Relaxed surfaces of FeNbO4 (P2/c)

Miller indices refer to the conventional cell with roughly a = 4.7 Å, b = 5.6 Å, c = 5.0 Å, beta = 90.2°. A slab's termination, or an adsorbate's site, needn't be the most stable one. Unless it was free, the lattice is the bulk crystal's, which may come from another functional.

A (11-1) slab (16 Fe, 16 Nb and 64 O atoms), relaxed in r2SCAN+U:
96
Lattice="7.5266 0 0 0.8394 11.9993 0 0 0 25.907" pbc="T T F"
O 5.625 1.554 7.468
O 2.281 7.554 7.468
O 3.369 5.187 7.742
O 7.552 11.186 7.741
O 2.855 2.344 7.776
O 7.038 8.344 7.776
O 0.583 5.465 8.326
O 4.767 11.465 8.327
O 0.225 2.847 8.425
Fe 1.97 3.968 8.359
O 4.408 8.847 8.425
Fe 6.154 9.968 8.359
Nb 7.236 0.801 8.484
Nb 3.892 6.801 8.484
Nb 4.169 1.397 8.592
Nb 0.826 7.396 8.592
Fe 6.578 4.311 8.966
Fe 3.234 10.31 8.966
O 1.386 0.073 9.169
O 5.568 6.073 9.17
O 4.959 3.258 9.468
O 1.615 9.258 9.468
O 6.092 0.77 9.914
O 2.748 6.769 9.915
O 2.319 3.901 10.278
O 6.502 9.9 10.278
O 3.466 1.455 10.537
O 7.649 7.455 10.537
O 7.13 4.562 10.817
O 3.787 10.562 10.817
Fe 2.023 0.33 11.191
Nb 4.165 3.313 11.241
Fe 6.206 6.33 11.19
Nb 0.822 9.313 11.24
O 0.679 1.815 11.378
O 4.862 7.815 11.378
O 4.464 5.168 11.561
O 1.121 11.168 11.561
Nb 1.025 3.63 11.738
Nb 5.208 9.629 11.738
Fe 6.499 0.662 11.824
Fe 3.155 6.662 11.824
O 5.561 2.449 12.181
O 2.217 8.449 12.181
O 1.633 5.602 12.422
O 5.816 11.601 12.422
O 2.787 3.145 12.713
O 6.97 9.145 12.713
O 2.354 0.246 13.194
O 6.537 6.245 13.194
O 7.691 3.789 13.485
O 4.347 9.789 13.485
O 7.107 0.942 13.726
O 3.763 6.942 13.726
Fe 6.169 2.729 14.083
Fe 2.825 8.729 14.083
Nb 0.772 5.761 14.169
Nb 4.955 11.761 14.169
O 4.86 4.223 14.346
O 1.516 10.223 14.346
O 4.462 1.576 14.529
O 1.118 7.576 14.529
Nb 0.976 0.078 14.666
Fe 3.118 3.061 14.716
Nb 5.159 6.078 14.667
Fe 7.301 9.061 14.717
O 2.194 4.829 15.09
O 6.377 10.828 15.09
O 1.675 1.936 15.37
O 5.858 7.936 15.37
O 7.005 5.49 15.629
O 3.661 11.49 15.629
O 6.576 2.622 15.993
O 3.232 8.621 15.992
O 0.182 0.134 16.439
O 4.365 6.133 16.439
O 3.755 3.318 16.738
O 7.939 9.318 16.737
Fe 2.746 5.08 16.941
Fe 6.929 11.08 16.941
Nb 0.972 1.995 17.315
Nb 5.155 7.995 17.315
Nb 5.432 2.59 17.423
Nb 2.089 8.589 17.423
O 4.916 0.544 17.482
Fe 7.354 5.422 17.548
O 1.572 6.543 17.482
Fe 4.01 11.422 17.548
O 1.214 3.926 17.58
O 5.397 9.926 17.581
O 2.286 1.047 18.131
O 6.469 7.047 18.131
O 5.955 4.204 18.166
O 2.612 10.204 18.165
O 7.043 1.837 18.439
O 3.699 7.837 18.439
